Relaxed point defects in Cd2LiAl2NaF12 (P312)

Each is one defect in a periodic cell, named by the atoms that it adds and removes. Nearby atoms may have rearranged, and its site needn't be the most stable one. Unless it was free, the lattice is the bulk crystal's, which may come from another functional.

F in place of one Na atom (Al8Cd8F49Li4Na3, charge -1, atomic moments summing to 1 μB), loosely relaxed in r2SCAN+rVV10:
72
Lattice="0 0 9.5932 10.1169 0 0 5.0585 8.7615 0" pbc="T T T"
Al 7.562 1.486 0.015
Li 5.069 2.98 0.029
Al 10.219 5.784 0.013
Al 5.068 5.879 0.04
Li 7.647 7.247 0.077
F 1.752 2.972 0.865
F 11.802 5.751 0.876
F 6.873 0.164 1.04
F 9.059 1.561 1.023
F 3.986 1.672 1.046
F 6.774 2.769 1.032
F 4.339 4.547 1.007
F 9.449 4.475 1.007
F 4.273 7.158 1.044
F 1.504 0.536 1.055
F 6.559 5.843 1.073
F 9.692 6.992 1.201
F 7.879 8.068 1.771
Cd 5.038 0.118 2.421
Cd 2.527 4.366 2.439
Cd 7.59 4.366 2.447
Cd 9.982 0.067 2.488
F 4.245 1.653 3.745
F 11.559 2.888 3.651
F 4.282 4.195 3.748
F 9.377 4.183 3.724
F 11.879 6.084 3.71
F 14.061 7.299 3.746
F 9.299 1.697 3.789
F 6.441 2.943 3.784
F 11.906 8.625 3.781
F 7.019 6.071 3.857
F 6.598 8.597 3.918
F 9.052 7.583 3.965
Al 4.911 2.873 4.825
Al 10.201 2.912 4.786
Na 5.092 5.835 4.813
Na 10.042 5.885 4.81
Al 12.609 7.324 4.811
Al 7.541 7.497 4.924
Na 7.547 1.539 5.004
F 3.48 3.003 5.836
F 10.975 4.206 5.762
F 13.294 6.007 5.822
F 5.62 1.59 5.885
F 10.762 1.639 5.864
F 8.71 3.117 5.875
F 5.791 4.101 5.89
F 11.165 7.402 5.879
F 13.452 8.527 5.867
F 8.297 6.179 6.003
F 6.078 7.286 5.986
F 8.172 8.71 6.061
Cd 2.536 4.391 7.231
Cd 7.587 4.474 7.238
Cd 0.052 0.049 7.262
Cd 9.998 8.754 7.279
F 1.068 1.624 8.52
F 3.417 2.757 8.521
F 10.767 4.506 8.477
F 3.621 5.951 8.544
F 8.31 0.173 8.605
F 6.05 1.495 8.618
F 8.325 2.769 8.581
F 5.802 4.573 8.606
F 10.93 7.114 8.58
F 8.644 5.944 8.708
F 5.899 7.186 8.694
F 3.209 0.143 8.8
Al 2.533 1.62 9.579
Li 10.082 2.932 9.571
Li 12.673 7.32 9.586

F in place of one Li atom (Al8Cd8F49Li3Na4, charge -2), loosely relaxed in r2SCAN+rVV10:
72
Lattice="0 0 9.5932 10.1169 0 0 5.0585 8.7615 0" pbc="T T T"
Al 10.129 5.759 0.003
F 9.326 0.673 0.075
Al 7.644 1.529 0.128
F 6.747 0.123 0.854
F 6.687 2.989 0.88
F 1.935 0.112 0.975
F 4.12 1.562 1.035
F 4.363 4.554 0.988
F 11.646 5.944 1.004
F 6.558 5.955 0.98
F 4.209 7.073 1.048
F 9.326 7.107 0.961
F 1.852 2.65 1.119
F 9.478 4.578 1.143
F 8.352 1.723 1.872
Cd 10.092 0.149 2.165
Cd 7.637 4.4 2.3
Cd 12.644 4.395 2.299
Cd 10.059 8.745 2.303
F 14.121 7.371 3.648
F 11.838 8.497 3.628
F 4.377 1.649 3.745
F 6.474 3.083 3.671
F 11.975 5.998 3.737
F 9.048 7.328 3.707
F 6.851 8.539 3.693
F 9.348 4.101 3.815
F 4.242 4.201 3.789
F 6.929 6.009 3.753
F 9.796 1.549 3.873
F 11.702 3.134 3.922
Na 7.709 1.507 4.354
Al 12.685 7.333 4.732
Al 5.08 2.947 4.788
Na 5.091 5.919 4.829
Na 10.11 5.873 4.813
Al 7.595 7.332 4.818
Na 2.536 1.428 4.861
Al 10.193 2.94 4.9
F 5.9 1.658 5.734
F 13.493 8.628 5.666
F 8.645 2.865 5.836
F 5.866 4.184 5.841
F 13.333 6.047 5.841
F 11.236 7.411 5.795
F 8.519 8.507 5.836
F 3.667 2.953 5.912
F 8.224 5.985 5.871
F 6.148 7.5 5.869
F 10.887 1.737 6.025
F 10.816 4.246 5.967
Cd 5.348 0.102 7.293
Cd 7.609 4.265 7.271
Cd 12.644 4.38 7.269
Cd 9.887 0.21 7.418
F 7.707 0.044 8.138
F 1.322 1.467 8.436
F 5.739 4.637 8.507
F 10.841 7.011 8.513
F 3.486 0.174 8.621
F 6.06 1.74 8.603
F 8.408 2.694 8.61
F 3.411 2.835 8.642
F 10.898 4.502 8.616
F 8.586 5.77 8.626
F 3.539 5.941 8.56
F 5.796 7.221 8.588
Li 7.632 7.332 9.5
Li 12.563 7.357 9.458
Al 2.627 1.485 9.587
Li 5.078 3.024 9.56
Al 5.048 5.908 9.578

F in place of one Li atom (Al8Cd8F49Li3Na4, charge -1, atomic moments summing to 1 μB), relaxed in r2SCAN+rVV10:
72
Lattice="0 0 9.5932 10.1169 0 0 5.0585 8.7615 0" pbc="T T T"
Al 7.415 1.551 0.012
Al 10.136 5.783 0.001
F 10.017 1.261 0.413
F 6.607 0.143 0.843
F 6.557 2.889 0.921
F 4.312 4.61 0.939
F 4.187 1.567 0.955
F 1.953 2.692 1.045
F 11.655 5.934 0.995
F 6.536 5.95 1.002
F 9.343 7.103 0.988
F 4.244 7.194 1.012
F 2.071 0.107 1.064
F 9.444 4.588 1.118
F 8.44 1.568 1.526
Cd 0.108 0.034 2.314
Cd 4.975 0.002 2.33
Cd 7.598 4.37 2.276
Cd 12.634 4.379 2.305
F 4.339 1.676 3.693
F 6.517 2.987 3.666
F 4.308 4.206 3.692
F 6.919 6.011 3.743
F 11.985 6.003 3.709
F 9.042 7.351 3.738
F 14.131 7.396 3.734
F 11.862 8.522 3.665
F 9.568 1.548 3.822
F 11.596 3.028 3.794
F 9.273 4.082 3.795
F 6.833 8.548 3.769
Na 7.611 1.468 4.67
Al 5.071 2.951 4.742
Na 10.112 5.812 4.74
Na 2.553 1.476 4.846
Al 10.135 2.905 4.846
Na 5.071 5.866 4.819
Al 7.591 7.298 4.824
Al 12.649 7.312 4.753
F 5.745 1.618 5.748
F 3.626 3.055 5.82
F 5.902 4.151 5.803
F 13.313 6.02 5.829
F 11.172 7.36 5.784
F 13.389 8.558 5.84
F 10.849 1.651 5.918
F 8.663 2.887 5.898
F 10.863 4.18 5.884
F 8.273 5.996 5.865
F 6.131 7.399 5.883
F 8.411 8.528 5.854
Cd 5.141 0.007 7.221
Cd 10.034 0.083 7.294
Cd 7.62 4.335 7.268
Cd 12.637 4.405 7.271
F 1.325 1.384 8.427
F 6.025 1.642 8.455
F 3.404 2.766 8.529
F 5.732 4.655 8.504
F 3.555 6.026 8.535
F 10.899 7.078 8.532
F 3.432 0.108 8.617
F 8.175 0.215 8.602
F 10.878 4.544 8.574
F 8.608 5.845 8.608
F 5.854 7.246 8.62
F 8.294 2.767 8.675
Li 4.996 3.062 9.506
Al 2.67 1.46 9.586
Al 5.043 5.943 9.568
Li 7.667 7.312 9.588
Li 12.57 7.357 9.569

F in place of one Cd atom (Al8Cd7F49Li4Na4, charge +1, atomic moments summing to 1.9 μB), relaxed in r2SCAN+rVV10:
72
Lattice="0 0 9.5932 10.1169 0 0 5.0585 8.7615 0" pbc="T T T"
Al 2.573 1.465 0.021
Al 10.131 5.834 0.023
Li 10.185 2.923 0.057
Li 7.585 7.235 0.071
Li 12.613 7.357 0.097
F 9.094 1.584 0.885
F 6.798 2.783 0.927
F 4.35 4.464 0.931
F 4.206 7.034 0.934
F 6.878 0.201 1.025
F 4.101 1.525 0.974
F 1.789 2.73 1.012
F 9.445 4.484 1.015
F 6.557 5.838 0.983
F 9.301 7.076 1.046
F 1.979 0.083 1.052
F 11.617 5.919 1.059
Cd 2.569 4.397 2.319
Cd 7.61 4.354 2.318
Cd 10.126 8.76 2.32
F 9.392 1.914 3.391
F 9.292 0.252 3.46
F 14.031 7.322 3.64
F 6.851 8.494 3.637
F 4.381 1.612 3.72
F 6.537 2.945 3.696
F 4.311 4.141 3.699
F 9.369 4.219 3.739
F 7.008 5.967 3.744
F 9.096 7.365 3.742
F 11.6 3.069 3.775
F 11.994 5.946 3.817
F 11.753 8.448 3.844
Na 7.634 1.413 4.707
Na 2.506 1.474 4.734
Na 5.103 5.849 4.687
Al 5.081 2.904 4.769
Al 10.146 3 4.797
Al 7.648 7.282 4.769
Na 10.123 5.847 4.856
Al 12.597 7.259 4.875
F 10.674 1.539 5.665
F 6.107 7.48 5.687
F 5.771 1.607 5.825
F 3.615 2.974 5.83
F 8.638 2.985 5.762
F 5.867 4.16 5.805
F 8.369 8.559 5.822
F 10.884 4.14 5.939
F 8.263 6.05 5.905
F 13.416 5.988 5.852
F 13.432 8.498 5.858
F 11.207 7.259 5.992
Cd 2.578 4.379 7.248
Cd 7.596 4.365 7.225
Cd 10.104 8.759 7.241
Cd 10.11 0.002 7.268
F 6.088 1.514 8.537
F 3.342 2.7 8.543
F 8.401 2.706 8.49
F 5.748 4.509 8.504
F 5.88 7.097 8.545
F 3.228 0.104 8.598
F 8.283 0.118 8.589
F 1.053 1.468 8.613
F 10.896 4.529 8.617
F 8.634 5.843 8.594
F 3.559 5.932 8.556
F 10.89 7.16 8.65
Al 7.574 1.477 9.555
Li 5.068 2.921 9.551
Al 5.082 5.809 9.561

F in place of one Cd atom (Al8Cd7F49Li4Na4, charge -3), loosely relaxed in r2SCAN+rVV10:
72
Lattice="0 0 9.5932 10.1169 0 0 5.0585 8.7615 0" pbc="T T T"
Al 2.515 1.424 0.036
Al 10.161 5.788 0.042
Li 10.078 2.695 0.12
Al 5.105 5.771 0.093
Li 13.116 7.617 0.094
Li 4.886 2.957 0.226
Li 7.559 7.231 0.166
F 1.873 0.056 0.882
F 6.714 0.176 0.959
F 8.725 1.801 1.01
F 3.973 1.486 1.141
F 1.708 2.697 1.068
F 6.554 2.801 1.115
F 4.261 4.439 1.073
F 9.561 4.448 1.097
F 6.636 5.636 1.064
F 11.637 5.944 1.051
F 9.319 7.044 1.067
F 4.343 6.867 1.167
Cd 7.808 4.132 2.415
Cd 12.58 4.451 2.382
Cd 10.051 8.703 2.421
F 9.232 2.027 3.628
F 13.984 7.215 3.626
F 7.313 8.477 3.583
F 11.609 3.025 3.789
F 4.222 4.111 3.789
F 7.165 5.902 3.769
F 11.829 8.547 3.799
F 4.445 1.601 3.864
F 6.529 3.032 3.878
F 9.506 4.432 3.882
F 11.846 5.959 3.879
F 9.372 7.175 3.903
Na 5.17 5.919 4.534
Al 7.791 7.286 4.749
Na 2.48 1.414 4.791
Al 10.101 2.99 4.785
Al 12.709 7.281 4.77
Na 7.656 1.431 4.881
Al 5.045 2.948 4.879
Na 10.239 5.831 5.313
F 10.662 1.544 5.708
F 6.237 7.447 5.677
F 13.412 5.947 5.835
F 13.627 8.476 5.766
F 3.585 2.903 5.931
F 8.646 3.142 5.877
F 5.705 4.301 5.881
F 8.548 8.53 5.865
F 5.838 1.766 5.968
F 11.012 4.011 5.991
F 8.268 6.054 6.005
F 11.372 7.444 5.971
Cd 5.217 8.667 7.241
Cd 2.642 4.403 7.342
Cd 7.418 4.463 7.301
Cd 5.23 0.091 7.363
F 7.39 0.331 8.177
F 1.163 1.641 8.459
F 8.154 2.797 8.519
F 6.081 6.812 8.54
F 10.796 7.004 8.531
F 3.334 0.196 8.55
F 5.624 4.394 8.636
F 10.901 4.473 8.645
F 3.62 5.941 8.603
F 5.717 1.817 8.722
F 3.32 2.793 8.72
F 8.612 5.737 8.708
F 14.507 8.708 9.146
Al 7.329 1.557 9.545

F in place of one Cd atom (Al8Cd7F49Li4Na4, charge -2, atomic moments summing to 0.9 μB), loosely relaxed in r2SCAN+rVV10:
72
Lattice="0 0 9.5932 10.1169 0 0 5.0585 8.7615 0" pbc="T T T"
Al 5.009 5.79 0.003
Al 10.131 5.847 0.022
Al 7.585 1.498 0.052
Li 10.152 2.845 0.112
Li 5.017 2.872 0.072
Li 7.501 7.241 0.081
Li 12.719 7.399 0.193
F 1.839 0.049 0.804
F 6.565 5.732 0.933
F 4.254 7.025 0.942
F 6.792 0.191 1.037
F 4.048 1.404 0.962
F 9.023 1.672 0.996
F 1.816 2.732 0.989
F 6.721 2.785 1.031
F 4.28 4.44 1.005
F 9.24 7.056 1.029
F 9.509 4.497 1.062
F 11.598 5.994 1.083
Cd 7.722 4.289 2.377
Cd 12.598 4.469 2.376
Cd 9.968 8.654 2.428
F 0.64 0.6 3.218
F 7.6 8.418 3.323
F 9.229 1.974 3.622
F 13.891 7.189 3.611
F 4.408 1.67 3.723
F 4.24 4.19 3.749
F 7.042 5.958 3.696
F 6.512 3.057 3.802
F 11.543 3.127 3.815
F 11.71 8.472 3.833
F 9.352 4.379 3.928
F 11.804 5.885 3.931
F 9.386 7.013 3.858
Na 2.384 1.371 4.575
Na 5.126 5.983 4.621
Na 7.572 1.401 4.734
Al 7.798 7.271 4.658
Al 5.018 2.961 4.799
Al 10.046 2.97 4.807
Al 12.636 7.238 4.784
Na 10.169 5.789 5.341
F 6.247 7.628 5.521
F 8.569 8.548 5.698
F 10.677 1.572 5.752
F 3.525 2.872 5.802
F 13.514 8.498 5.782
F 5.775 1.727 5.884
F 8.568 3.002 5.879
F 5.693 4.262 5.861
F 13.397 5.963 5.859
F 8.155 6.05 5.957
F 11.32 7.383 6.04
F 10.882 3.997 6.057
Cd 5.081 8.728 7.233
Cd 5.099 0.076 7.254
Cd 2.612 4.317 7.252
Cd 7.46 4.364 7.26
F 3.232 0.133 8.429
F 5.841 6.976 8.446
F 1.034 1.562 8.501
F 8.284 0.175 8.592
F 6.088 1.554 8.599
F 3.37 2.669 8.56
F 8.312 2.795 8.571
F 5.643 4.425 8.561
F 3.506 5.839 8.563
F 8.635 5.803 8.6
F 10.857 7.168 8.644
F 10.921 4.557 8.651
Al 2.518 1.396 9.561

F in place of one Al atom (Al7Cd8F49Li4Na4, charge +2), loosely relaxed in r2SCAN+rVV10:
72
Lattice="0 0 9.5932 10.1169 0 0 5.0585 8.7615 0" pbc="T T T"
Li 7.64 7.312 -0.001
Al 2.573 1.367 0.075
Li 5.013 2.885 0.104
Al 10.075 5.861 0.082
F 9.109 1.528 0.832
F 6.852 2.874 0.923
F 1.836 0.049 1.042
F 1.635 2.708 0.959
F 4.361 4.493 0.965
F 11.639 5.881 0.965
F 6.799 0.236 1.059
F 4.007 1.489 1.126
F 9.38 4.517 1.118
F 6.444 5.979 1.106
F 4.127 7.005 1.058
F 9.311 7.113 1.131
Cd 7.479 4.439 2.423
Cd 5.029 0.008 2.543
Cd 13.058 5.138 2.496
Cd 5.525 7.897 2.517
F 9.489 1.368 2.622
F 11.693 3.139 2.736
F 6.414 2.842 3.584
F 11.651 6.257 3.7
F 7.124 8.676 3.738
F 6.749 6.207 3.804
F 13.988 7.076 3.793
F 11.944 8.72 3.842
F 4.197 1.65 3.875
F 4.396 4.262 3.872
F 9.124 7.207 3.899
F 9.936 1.159 4.126
F 11.673 3.661 4.24
F 8.64 3.964 4.269
Na 7.868 1.711 4.775
Al 5.085 2.868 4.813
Na 10.077 5.485 4.938
Al 7.674 7.417 4.905
Al 12.482 7.363 4.86
Na 2.217 1.676 4.969
Na 5.024 5.859 5.262
F 9.573 3.205 5.634
F 5.873 1.612 5.824
F 6.051 4.07 5.806
F 13.02 5.885 5.827
F 6.095 7.654 5.824
F 11.04 7.362 5.889
F 13.442 8.495 5.879
F 8.36 8.697 5.924
F 3.668 3.042 5.97
F 8.178 6.085 5.99
F 10.585 2.396 6.648
Cd 5.069 0.069 7.266
Cd 7.574 4.417 7.335
Cd 10.007 0.006 7.389
Cd 2.557 4.333 7.412
F 8.36 2.668 8.429
F 5.71 4.542 8.546
F 10.741 4.538 8.542
F 3.545 5.972 8.529
F 8.136 0.122 8.576
F 1.076 1.402 8.626
F 5.991 1.6 8.602
F 5.84 7.127 8.62
F 10.817 7.135 8.633
F 3.293 0.084 8.658
F 3.31 2.686 8.675
F 8.542 5.862 8.711
Al 5.018 5.837 9.545
Al 7.482 1.489 9.569
Li 10.085 2.971 9.555
Li 12.498 7.373 9.586

F in place of one Al atom (Al7Cd8F49Li4Na4, charge +4), loosely relaxed in r2SCAN+rVV10:
72
Lattice="0 0 9.5932 10.1169 0 0 5.0585 8.7615 0" pbc="T T T"
Al 2.644 1.356 0.128
Al 7.558 1.357 0.05
Li 5.095 2.785 0.088
Li 7.736 7.305 0.266
F 11.717 5.734 0.833
F 9.201 1.187 0.866
F 1.62 2.675 0.962
F 4.083 6.912 1.019
F 9.593 7.148 1
F 11.988 8.747 1.033
F 1.879 0.088 1.146
F 4.52 4.447 1.092
F 8.929 4.676 1.083
F 4.066 1.47 1.196
F 6.855 2.595 1.177
F 6.477 6.058 1.182
Cd 5.114 8.374 2.322
Cd 6.532 4.338 2.538
F 9.236 4.353 2.451
Cd 13.094 5.212 2.517
Cd 10.272 8.729 2.559
F 9.334 1.913 2.741
F 11.784 3.188 2.713
F 11.541 6.472 3.47
F 13.958 7.025 3.71
F 4.563 4.174 3.836
F 8.899 7.327 3.757
F 7.075 0.106 3.887
F 4.424 1.602 3.949
F 6.561 8.596 3.933
F 9.555 2.563 4.037
F 6.68 6.046 3.972
F 6.715 2.863 4.082
F 11.822 3.853 4.183
Na 2.266 1.705 4.717
Na 10.04 5.473 4.745
Al 12.436 7.358 4.787
Al 7.527 7.365 4.888
Al 5.15 2.841 5.012
Na 7.988 1.55 5.349
Na 4.818 5.878 5.339
F 12.731 5.729 5.642
F 10.926 7.482 5.696
F 8.239 8.708 5.847
F 13.543 8.18 5.925
F 3.608 2.971 5.952
F 8.312 6.087 5.968
F 5.9 1.634 6.075
F 9.289 3.58 6.136
F 5.857 4.145 6.063
F 6.155 7.363 6.09
F 10.03 1.825 6.39
Cd 4.961 0.044 7.241
Cd 7.625 4.413 7.344
Cd 2.554 4.263 7.401
Cd 5.11 8.697 7.418
F 11.05 7.089 8.357
F 8.235 0.107 8.488
F 3.711 5.828 8.452
F 1.193 1.43 8.59
F 10.723 4.457 8.559
F 3.318 0.025 8.729
F 6.041 1.445 8.706
F 3.39 2.673 8.722
F 8.348 2.695 8.667
F 5.94 4.493 8.742
F 5.884 7.163 8.733
F 8.634 5.799 8.808
Li 10.142 2.732 9.34
Al 10.288 5.99 9.448
Li 12.685 7.309 9.434
Al 5.105 5.803 9.584

F in place of one Al atom (Al7Cd8F49Li4Na4, charge -2), loosely relaxed in r2SCAN+rVV10:
72
Lattice="0 0 9.5932 10.1169 0 0 5.0585 8.7615 0" pbc="T T T"
Li 7.639 7.28 0.14
Li 5.005 2.918 0.171
Al 5.072 5.784 0.201
Li 12.642 7.251 0.178
F 1.639 2.834 0.612
F 9.162 1.482 0.748
F 9.382 4.368 0.677
F 1.837 0.128 0.943
F 11.609 5.747 0.939
F 6.873 2.724 1.018
F 6.9 0.147 1.105
F 3.972 1.513 1.073
F 4.288 4.512 1.135
F 9.372 7.021 1.11
F 4.362 7.165 1.109
F 6.591 5.771 1.188
Cd 10.248 0.334 2.386
Cd 10.103 8.756 2.44
Cd 7.884 4.226 2.469
Cd 12.045 4.199 2.657
F 1.516 2.092 2.914
F 8.896 1.958 3.202
F 9.89 4.579 3.157
F 12.09 6.219 3.69
F 6.367 3.095 3.753
F 14.143 7.731 3.814
F 6.823 8.394 3.765
F 6.76 0.008 3.897
F 4.318 1.542 3.873
F 3.96 4.026 3.861
F 7.183 5.87 3.944
F 9.19 7.391 3.934
Na 5.039 5.865 4.344
F 9.868 1.708 4.728
Al 12.635 7.472 4.818
Na 2.178 1.739 4.872
Al 4.961 2.893 4.856
Al 7.684 7.336 4.897
Na 7.752 1.87 5.044
Na 10.06 5.317 5.149
F 11.688 3.981 5.387
F 8.541 3.73 5.729
F 13.526 6.25 5.85
F 3.146 0.002 5.878
F 5.851 1.703 5.918
F 5.593 4.286 5.855
F 6.113 7.22 5.86
F 11.186 7.261 5.885
F 13.283 8.715 5.972
F 3.675 2.719 6.063
F 10.549 1.529 6.209
F 8.432 6.335 6.15
Cd 5.021 0.001 7.137
Cd 2.728 4.444 7.148
Cd 7.403 4.585 7.267
Cd 4.901 8.364 7.33
F 10.813 4.661 8.27
F 1.082 1.289 8.411
F 8.242 2.627 8.385
F 3.344 0.101 8.63
F 3.418 2.711 8.558
F 3.625 5.925 8.649
F 8.558 5.986 8.641
F 10.885 7.198 8.644
F 13.236 8.756 8.614
F 5.987 1.425 8.67
F 5.734 4.458 8.717
F 5.951 6.973 8.702
Li 10.09 2.878 9.234
Al 2.545 1.461 9.52
Al 10.125 5.818 9.518
Al 7.548 1.424 9.55

F in place of one Al atom (Al7Cd8F49Li4Na4, charge -4), loosely relaxed in r2SCAN+rVV10:
72
Lattice="0 0 9.5932 10.1169 0 0 5.0585 8.7615 0" pbc="T T T"
Li 5.069 2.954 0.223
Li 7.554 7.292 0.226
Li 12.67 7.277 0.225
Al 5.058 5.841 0.257
F 9.239 1.574 0.695
F 11.724 2.831 0.694
F 9.388 4.36 0.694
F 1.746 0.208 0.931
F 6.898 2.766 0.936
F 11.594 5.788 0.933
F 6.888 0.164 1.036
F 4.003 1.504 1.037
F 9.345 7.099 1.035
F 4.361 4.499 1.176
F 6.571 5.908 1.172
F 4.245 7.119 1.173
Cd 5.06 0.001 2.391
Cd 10.247 0.797 2.721
Cd 8.212 3.872 2.717
Cd 11.887 4.096 2.717
F 8.19 1.564 2.978
F 2.135 1.928 2.98
F 9.904 5.271 2.978
F 10.114 2.925 3.636
F 6.355 3.279 3.796
F 12.31 5.997 3.797
F 6.624 8.242 3.796
F 4.533 1.497 3.914
F 9.077 7.563 3.909
F 11.673 8.466 3.918
F 3.912 3.955 3.993
F 7.261 5.79 3.991
F 14.111 7.775 3.998
Na 5.056 5.842 4.152
Al 5.026 2.868 4.896
Al 7.648 7.297 4.895
Al 12.613 7.353 4.899
Na 8.181 1.741 5.128
Na 1.987 1.831 5.131
Na 10.067 5.175 5.125
F 10.209 1.086 5.679
F 8.483 3.751 5.686
F 11.657 3.911 5.687
F 6.051 1.737 5.898
F 5.518 4.289 5.949
F 13.6 6.215 5.95
F 11.122 7.029 5.9
F 8.116 8.748 5.9
F 6.172 7.014 5.952
F 3.764 2.566 6.135
F 8.541 6.35 6.128
F 12.984 8.597 6.138
Cd 5.061 0 7.035
Cd 2.885 4.43 7.217
Cd 7.368 4.664 7.216
Cd 4.923 8.431 7.213
F 1.166 1.447 8.311
F 8.261 2.652 8.315
F 10.809 4.667 8.312
F 3.351 0.146 8.604
F 6.04 1.412 8.606
F 10.851 7.21 8.605
F 8.275 0.013 8.653
F 3.443 2.781 8.653
F 5.731 4.537 8.715
F 3.592 5.908 8.716
F 8.519 5.976 8.65
F 5.849 7.074 8.712
Li 10.117 2.921 9.147
Al 2.533 1.476 9.53
Al 7.602 1.453 9.531
Al 10.103 5.837 9.53

F in place of one Al atom (Al7Cd8F49Li4Na4, charge +1, atomic moments summing to 0.9 μB), loosely relaxed in r2SCAN+rVV10:
72
Lattice="0 0 9.5932 10.1169 0 0 5.0585 8.7615 0" pbc="T T T"
Al 7.548 1.396 0.009
Al 10.09 5.816 0.001
Al 2.555 1.381 0.095
Li 5.063 2.829 0.109
Li 10.025 2.857 0.093
Li 7.631 7.278 0.051
F 9.087 1.347 0.944
F 11.666 5.822 0.869
F 6.833 0.074 1.023
F 6.844 2.722 1.017
F 4.389 4.456 0.992
F 9.399 4.48 1.032
F 4.112 6.949 1.011
F 1.863 0.028 1.051
F 4.023 1.437 1.107
F 1.646 2.673 1.098
F 6.48 5.944 1.06
F 9.365 7.077 1.072
Cd 5.105 8.47 2.275
Cd 7.462 4.444 2.371
Cd 13.076 5.212 2.472
Cd 10.144 8.707 2.495
F 11.732 3.221 2.876
F 9.471 1.497 3.336
F 11.596 6.352 3.619
F 13.948 7.14 3.701
F 6.819 8.58 3.694
F 6.9 0.046 3.837
F 4.352 1.638 3.821
F 6.535 2.96 3.757
F 4.353 4.215 3.845
F 6.782 6.064 3.848
F 9.03 7.27 3.816
F 9.056 4.019 3.856
F 11.74 3.797 4.36
Na 2.345 1.668 4.684
F 10.218 1.636 4.842
Al 5.115 2.89 4.842
Al 7.562 7.39 4.835
Al 12.47 7.411 4.813
Na 7.933 1.746 4.918
Na 10.053 5.563 4.983
Na 4.965 5.893 5.121
F 12.957 5.878 5.737
F 8.946 3.609 5.773
F 11.022 7.436 5.834
F 8.299 8.726 5.794
F 5.89 1.646 5.884
F 3.648 2.943 5.941
F 5.877 4.144 5.912
F 6.063 7.548 5.862
F 13.464 8.462 5.856
F 8.196 6.181 5.995
F 10.96 1.886 6.381
Cd 4.968 0.08 7.22
Cd 2.543 4.262 7.32
Cd 7.572 4.43 7.31
Cd 10.091 0.027 7.365
F 10.743 4.507 8.445
F 8.198 0.06 8.546
F 8.362 2.64 8.515
F 3.593 5.848 8.481
F 10.813 7.1 8.539
F 3.218 0.103 8.616
F 6.023 1.485 8.642
F 5.783 4.46 8.611
F 5.832 7.101 8.621
F 1.021 1.481 8.745
F 3.302 2.699 8.71
F 8.54 5.871 8.682
Li 12.516 7.291 9.447
Al 5.053 5.782 9.542

F in place of one Al atom (Al7Cd8F49Li4Na4, charge +3, atomic moments summing to 0.9 μB), loosely relaxed in r2SCAN+rVV10:
72
Lattice="0 0 9.5932 10.1169 0 0 5.0585 8.7615 0" pbc="T T T"
Al 7.536 1.33 0.054
Al 2.626 1.363 0.123
Li 5.091 2.784 0.089
Li 7.691 7.306 0.226
F 9.19 1.156 0.874
F 11.701 5.737 0.864
F 1.596 2.678 0.98
F 8.925 4.699 1.024
F 4.102 6.904 1.027
F 9.567 7.154 1.001
F 1.865 0.089 1.138
F 4.528 4.446 1.105
F 11.966 8.738 1.064
F 4.04 1.482 1.2
F 6.867 2.592 1.171
F 6.491 6.044 1.195
Cd 5.121 8.37 2.339
F 9.229 4.359 2.403
Cd 13.106 5.211 2.536
Cd 6.539 4.333 2.557
Cd 10.238 8.731 2.582
F 9.305 1.951 2.715
F 11.784 3.192 2.721
F 11.545 6.463 3.485
F 13.951 7.036 3.72
F 4.562 4.174 3.848
F 8.88 7.335 3.758
F 7.061 0.107 3.899
F 6.658 6.068 3.949
F 6.571 8.617 3.926
F 4.414 1.616 3.955
F 9.485 2.691 3.983
F 6.722 2.858 4.094
F 11.834 3.851 4.2
Na 10.014 5.484 4.732
Na 2.247 1.702 4.789
Al 12.425 7.368 4.802
Al 7.516 7.364 4.907
Al 5.16 2.826 5.021
Na 4.84 5.872 5.33
Na 8.047 1.578 5.352
F 12.757 5.737 5.657
F 10.924 7.453 5.719
F 8.287 6.065 5.944
F 13.519 8.209 5.928
F 8.231 8.705 5.865
F 3.62 2.964 5.974
F 5.921 1.624 6.08
F 9.388 3.567 6.106
F 5.853 4.135 6.071
F 6.13 7.373 6.071
F 10.332 1.839 6.158
Cd 4.947 0.032 7.236
Cd 7.647 4.402 7.316
Cd 2.536 4.261 7.391
Cd 5.076 8.707 7.418
F 11.052 7.087 8.383
F 8.202 0.072 8.512
F 3.713 5.8 8.474
F 1.181 1.44 8.601
F 8.347 2.646 8.639
F 10.724 4.46 8.582
F 3.316 0.039 8.731
F 6.016 1.427 8.722
F 3.375 2.696 8.737
F 5.919 7.125 8.726
F 5.958 4.466 8.757
F 8.64 5.812 8.78
Li 10.126 2.717 9.335
Al 10.278 5.994 9.468
Li 12.684 7.296 9.467
Al 5.135 5.794 9.581
